Relaxed structures from a DFT study of Hg on Si's site in Si3N4 (P63/m)

They can include metastable forms and reference structures, such as a clean host or a free molecule. Learned potentials proposed many of the starting structures, and made any amorphous part.

A periodic cell (HgN192Si143, charge -2), relaxed in r2SCAN:
336
Lattice="7.6054 -13.173 5.8123 -7.6054 -13.173 -5.8123 15.2108 0 -5.8123" pbc="T T T"
N 10.39 -17.584 -9.444
Si 7.82 -15.855 -9.447
N 6.236 -15.143 -9.445
N 9.857 -13.464 -9.441
N 2.39 -13.384 -9.445
Si 5.182 -12.016 -9.445
Si 9.793 -11.719 -9.444
N 6.572 -10.992 -9.444
Si 11.196 -17.083 -7.993
N 3.805 -15.372 -7.992
N 8.619 -15.393 -7.976
N 11.405 -15.373 -7.986
Si 5.398 -14.694 -7.992
Si 2.422 -14.331 -7.991
Si 10.004 -14.349 -7.99
N 5.207 -12.972 -7.992
N 8.951 -11.226 -7.988
Si 7.387 -10.5 -7.985
Si 9.131 -8.103 -7.98
N 7.533 -8.788 -7.911
N 12.657 -8.697 -7.63
N 14.177 -24.185 -6.55
N -1.377 -15.179 -6.554
Si 9.83 -11.642 -6.558
Si 11.601 -22.442 -6.54
N 10.016 -21.74 -6.542
N 6.202 -19.964 -6.54
N 13.767 -19.96 -6.547
Si 8.991 -18.609 -6.537
Si 6.014 -18.245 -6.538
Si 13.614 -18.236 -6.543
N 2.785 -17.589 -6.539
N 7.604 -17.576 -6.526
N 10.391 -17.587 -6.537
Si 0.21 -15.857 -6.543
Si 7.812 -15.862 -6.53
N 6.228 -15.15 -6.536
N 13.83 -15.175 -6.524
N -5.202 -13.376 -6.529
N 2.39 -13.384 -6.539
N 9.999 -13.381 -6.547
Si -2.407 -12.01 -6.528
Si 5.182 -12.024 -6.536
Si 12.804 -12.014 -6.549
Si 2.204 -11.655 -6.536
N -0.99 -11.012 -6.542
N 3.8 -10.988 -6.541
N 6.577 -11.012 -6.528
N 11.422 -10.971 -6.513
N 14.225 -11.019 -6.533
Si 4.016 -9.272 -6.543
Si 11.634 -9.235 -6.475
N 10.015 -8.559 -6.527
N 2.449 -8.547 -6.543
N 6.164 -6.783 -6.533
N 13.948 -6.728 -6.48
Si 8.976 -5.424 -6.528
Si 13.65 -5.048 -6.526
N 10.391 -4.414 -6.533
N 13.835 -1.968 -6.542
N 15.133 -21.963 -5.164
Si 14.99 -23.675 -5.093
N 7.597 -21.956 -5.091
N 12.382 -21.929 -5.087
Si 9.188 -21.282 -5.085
Si 6.22 -20.912 -5.09
Si 13.789 -20.918 -5.096
N 9.025 -19.556 -5.084
N 5.18 -17.786 -5.088
N 12.782 -17.786 -5.086
Si 3.593 -17.089 -5.086
Si 11.201 -17.079 -5.087
N -3.802 -15.372 -5.087
N 1.016 -15.355 -5.087
N 3.799 -15.373 -5.086
N 11.408 -15.364 -5.082
N 8.625 -15.346 -5.084
Si -2.201 -14.71 -5.095
Si 5.391 -14.699 -5.085
Si 13.001 -14.688 -5.083
Si -5.2 -14.344 -5.083
Si 2.416 -14.331 -5.085
Si 10.029 -14.32 -5.094
N -2.301 -13.004 -5.113
N 5.206 -12.978 -5.083
N 12.822 -12.966 -5.083
N 1.382 -11.202 -5.085
N 8.982 -11.205 -5.091
Si -0.212 -10.476 -5.08
Si 7.397 -10.501 -5.088
Si 15.005 -10.5 -5.089
N 0.08 -8.771 -5.072
N 4.84 -8.785 -5.094
N 7.603 -8.783 -5.061
N 15.216 -8.784 -5.083
Si 1.643 -8.093 -5.079
Si 9.198 -8.109 -5.083
Si 6.226 -7.745 -5.088
Si 13.829 -7.738 -5.079
N 9.002 -6.378 -5.075
N 12.79 -4.607 -5.079
Si 11.203 -3.916 -5.085
N 11.41 -2.198 -5.083
Si 13.002 -1.52 -5.085
N 12.412 -8.73 -4.994
Si 3.999 -22.419 -3.671
N 2.403 -21.74 -3.651
N 6.215 -19.955 -3.651
Si 9.811 -24.831 -3.632
N 6.589 -24.168 -3.633
N 11.4 -24.157 -3.637
Si 11.596 -22.439 -3.634
N 10.012 -21.74 -3.632
N 17.337 -21.693 -3.633
N -1.422 -19.967 -3.634
N 13.773 -19.97 -3.634
Si 1.381 -18.612 -3.637
Si 8.997 -18.603 -3.631
Si 16.584 -18.633 -3.634
Si -1.594 -18.241 -3.634
Si 6.024 -18.238 -3.637
Si 13.618 -18.244 -3.634
N 0.002 -17.572 -3.64
N 2.786 -17.591 -3.635
N 7.616 -17.558 -3.629
N 10.393 -17.573 -3.634
N 15.208 -17.568 -3.634
N 18.001 -17.612 -3.634
Si 0.206 -15.856 -3.633
Si 15.418 -15.857 -3.632
Si 7.822 -15.841 -3.63
N -1.384 -15.181 -3.632
N 6.231 -15.147 -3.632
N 13.839 -15.139 -3.629
N 2.393 -13.383 -3.633
N 10.004 -13.372 -3.638
N 17.606 -13.389 -3.633
Si -2.401 -12.078 -3.633
Si 5.187 -12.026 -3.633
Si 12.787 -12.012 -3.637
Si 2.208 -11.654 -3.633
Si 17.421 -11.663 -3.633
Si 9.817 -11.646 -3.64
N -3.84 -11.299 -3.636
N -0.998 -11.016 -3.632
N 3.809 -10.988 -3.632
N 6.589 -11.007 -3.631
N 11.406 -10.971 -3.612
N 14.196 -11.001 -3.633
Si 4.043 -9.276 -3.635
Si 11.608 -9.251 -3.594
Hg -3.462 -9.169 -3.635
N 10.017 -8.561 -3.616
N 17.636 -8.562 -3.633
N 2.495 -8.526 -3.633
N -1.34 -6.793 -3.632
N 6.185 -6.793 -3.631
N 13.817 -6.79 -3.615
Si 1.393 -5.42 -3.633
Si 8.984 -5.432 -3.629
Si 16.597 -5.435 -3.634
Si 6.01 -5.067 -3.631
Si 13.625 -5.074 -3.629
N 2.788 -4.388 -3.633
N 7.603 -4.39 -3.625
N 10.391 -4.414 -3.63
N 15.213 -4.399 -3.634
Si 7.815 -2.675 -3.633
N 6.235 -1.964 -3.637
N 4.801 -21.891 -2.273
N 8.983 -24.376 -2.182
Si 7.395 -23.667 -2.175
N -0.016 -21.959 -2.205
N 7.603 -21.951 -2.18
N 12.397 -21.936 -2.189
Si 1.583 -21.288 -2.184
Si 9.193 -21.275 -2.172
Si -1.392 -20.919 -2.179
Si 6.221 -20.902 -2.186
Si 13.795 -20.917 -2.173
N 1.399 -19.558 -2.192
N 9.046 -19.545 -2.181
N 16.572 -19.535 -2.151
N -2.432 -17.787 -2.185
N 5.189 -17.772 -2.188
N 12.785 -17.78 -2.18
Si 3.597 -17.089 -2.181
Si 11.203 -17.075 -2.181
Si 18.81 -17.11 -2.18
N 1.015 -15.352 -2.18
N 3.8 -15.371 -2.181
N 11.413 -15.359 -2.181
N 16.228 -15.355 -2.179
N 19.012 -15.386 -2.182
N 8.627 -15.323 -2.183
Si -2.205 -14.711 -2.17
Si 5.392 -14.698 -2.18
Si 13.004 -14.682 -2.18
Si 2.417 -14.331 -2.18
Si 10.036 -14.314 -2.185
Si 17.634 -14.341 -2.181
N -2.304 -13.005 -2.153
N 5.213 -12.974 -2.179
N 12.816 -12.96 -2.179
N 1.385 -11.203 -2.178
N 8.976 -11.205 -2.181
N 16.581 -11.213 -2.181
Si -0.21 -10.479 -2.182
Si 7.392 -10.502 -2.18
Si 14.998 -10.502 -2.182
N 0.086 -8.774 -2.189
N 4.842 -8.786 -2.173
N 7.598 -8.785 -2.171
N 12.421 -8.754 -2.155
N 15.206 -8.786 -2.18
Si 1.648 -8.096 -2.186
Si 9.185 -8.108 -2.177
Si 16.796 -8.11 -2.183
Si 6.223 -7.744 -2.177
Si 13.826 -7.742 -2.176
N 1.446 -6.369 -2.182
N 9.008 -6.382 -2.177
N 16.626 -6.384 -2.179
N 5.176 -4.617 -2.179
N 12.785 -4.616 -2.177
Si 3.595 -3.901 -2.177
Si 11.201 -3.915 -2.179
N 3.808 -2.187 -2.183
N 8.628 -2.182 -2.181
Si 5.399 -1.511 -2.181
Si -1.28 -7.709 -2.12
N 3.817 -24.138 -0.754
Si 4.024 -22.401 -0.793
N 6.35 -19.89 -0.785
Si 2.226 -24.811 -0.706
N 2.4 -21.739 -0.74
Si 1.375 -18.604 -0.739
Si 8.995 -18.593 -0.728
Si 6.051 -18.209 -0.741
Si 13.613 -18.234 -0.723
N -0.005 -17.563 -0.746
N 2.788 -17.591 -0.733
N 10.398 -17.566 -0.728
N 15.201 -17.553 -0.708
N 7.635 -17.522 -0.726
Si 0.207 -15.854 -0.725
Si 7.83 -15.816 -0.725
Si 15.418 -15.844 -0.724
N 6.232 -15.139 -0.727
N 13.839 -15.129 -0.726
N 2.395 -13.386 -0.724
N 10.007 -13.37 -0.728
N 17.603 -13.388 -0.728
Si 5.184 -12.027 -0.726
Si 12.785 -12.012 -0.727
Si 20.388 -12.025 -0.73
Si 2.209 -11.658 -0.729
Si 17.414 -11.663 -0.727
Si 9.814 -11.647 -0.727
N 3.806 -10.987 -0.722
N 6.587 -11.009 -0.726
N 11.404 -10.972 -0.725
N 14.19 -10.997 -0.728
N 19.003 -10.987 -0.729
Si 4.025 -9.273 -0.722
Si 11.608 -9.256 -0.726
N 10.019 -8.562 -0.727
N 2.46 -8.545 -0.72
N 6.187 -6.794 -0.725
Si 1.386 -5.427 -0.727
Si 8.986 -5.435 -0.726
Si 6.011 -5.068 -0.726
N 0.02 -4.366 -0.742
N 2.79 -4.405 -0.727
N 7.607 -4.399 -0.727
Si 0.216 -2.663 -0.738
N 5.042 -21.852 0.36
N 1.344 -24.4 0.724
Si 1.521 -21.279 0.715
Si 6.324 -20.875 0.666
N 1.363 -19.538 0.698
N 9.051 -19.538 0.726
N 5.195 -17.794 0.72
N 12.782 -17.778 0.732
Si 3.601 -17.109 0.726
Si 11.201 -17.07 0.727
N 1.02 -15.357 0.727
N 3.803 -15.384 0.727
N 11.414 -15.355 0.725
N 8.628 -15.317 0.73
N 16.231 -15.35 0.728
Si 5.391 -14.701 0.727
Si 13.004 -14.68 0.726
Si 2.423 -14.34 0.726
Si 10.037 -14.31 0.731
Si 17.634 -14.332 0.727
N 5.206 -12.977 0.727
N 12.818 -12.958 0.727
N 20.415 -12.971 0.727
N 1.384 -11.205 0.73
N 8.976 -11.204 0.727
N 16.578 -11.212 0.725
Si 7.39 -10.504 0.727
Si 14.996 -10.499 0.727
N 4.826 -8.777 0.734
N 7.592 -8.786 0.717
N 12.418 -8.748 0.703
Si 1.594 -8.105 0.721
Si 9.181 -8.111 0.721
Si 6.216 -7.744 0.729
N 1.436 -6.378 0.727
N 9.01 -6.385 0.721
N 5.176 -4.62 0.726
Si 3.593 -3.91 0.727
N 1.016 -2.204 0.714
Si 6.032 -18.258 2.18
N 7.618 -17.551 2.176
Si 7.823 -15.837 2.178
N 6.231 -15.144 2.179
N 10.014 -13.365 2.183
Si 5.182 -12.026 2.18
Si 12.787 -12.008 2.184
Si 9.818 -11.642 2.186
N 3.801 -10.985 2.183
N 6.585 -11.01 2.178
N 11.407 -10.967 2.16
Si 4.008 -9.268 2.182
N 5.191 -17.799 3.638
N 8.627 -15.324 3.627
Si 5.389 -14.702 3.63
Si 10.037 -14.311 3.639
N 5.197 -12.979 3.63
N 12.826 -12.962 3.63
N 8.98 -11.206 3.638
Si 7.393 -10.505 3.634
N 4.809 -8.768 3.635
